Relaxed structures from a DFT study of gaseous SnH(OMe)3; name: hydridotrimethoxotin

They can include metastable forms and fragments. An ion may have rearranged or come apart. Learned potentials proposed many of the starting structures.

The neutral form of SnH(OMe)3 (3 C, 10 H, 3 O and 1 Sn atoms, singlet), relaxed in ωB97X-D3(BJ):
17
pbc="F F F"
Sn -1.056 0.742 -0.435
H -2.039 1.91 -1.152
C -1.426 -2.06 0.318
O -2.078 -0.815 0.108
H -0.725 -2.308 -0.497
H -0.867 -2.069 1.271
H -2.197 -2.846 0.367
C 1.474 0.78 -1.891
O 0.354 -0.019 -1.552
H 2.218 0.14 -2.394
H 1.954 1.229 -1.002
H 1.206 1.598 -2.586
C 0.66 0.708 1.912
O -0.136 1.542 1.087
H 0.04 0.055 2.551
H 1.346 0.067 1.326
H 1.272 1.347 2.57

The cation of SnH(OMe)3 (3 C, 10 H, 3 O and 1 Sn atoms, charge +1, doublet), relaxed in ωB97X-D3(BJ):
17
pbc="F F F"
Sn -0.403 0.731 -0.823
H -1.201 1.237 -2.205
C 2.19 -0.225 -1.887
O 1.402 0.131 -0.736
H 3.226 -0.342 -1.539
H 1.849 -1.179 -2.319
H 2.164 0.561 -2.659
C -1.857 -1.716 0.572
O -1.333 -1.253 -0.605
H -1.988 -0.946 1.346
H -1.145 -2.514 0.913
H -2.771 -2.306 0.343
C 0.025 1.569 1.962
O -0.923 1.367 0.893
H 0.533 2.538 1.843
H 0.779 0.767 2.002
H -0.549 1.58 2.899

The anion of SnH(OMe)3 (3 C, 10 H, 3 O and 1 Sn atoms, charge -1, doublet), relaxed in ωB97X-D3(BJ):
17
pbc="F F F"
Sn -1.047 0.424 0.211
H -1.828 1.652 -0.751
C -1.9 -2.425 -0.271
O -2.336 -1.109 -0.41
H -0.974 -2.632 -0.848
H -1.69 -2.707 0.786
H -2.683 -3.125 -0.635
C 1.299 0.625 -1.579
O 0.46 -0.291 -0.943
H 2.152 0.09 -2.048
H 1.717 1.384 -0.888
H 0.78 1.184 -2.389
C 1.227 1.371 1.966
O 0.203 1.845 1.154
H 0.861 0.76 2.823
H 1.96 0.735 1.42
H 1.797 2.22 2.402
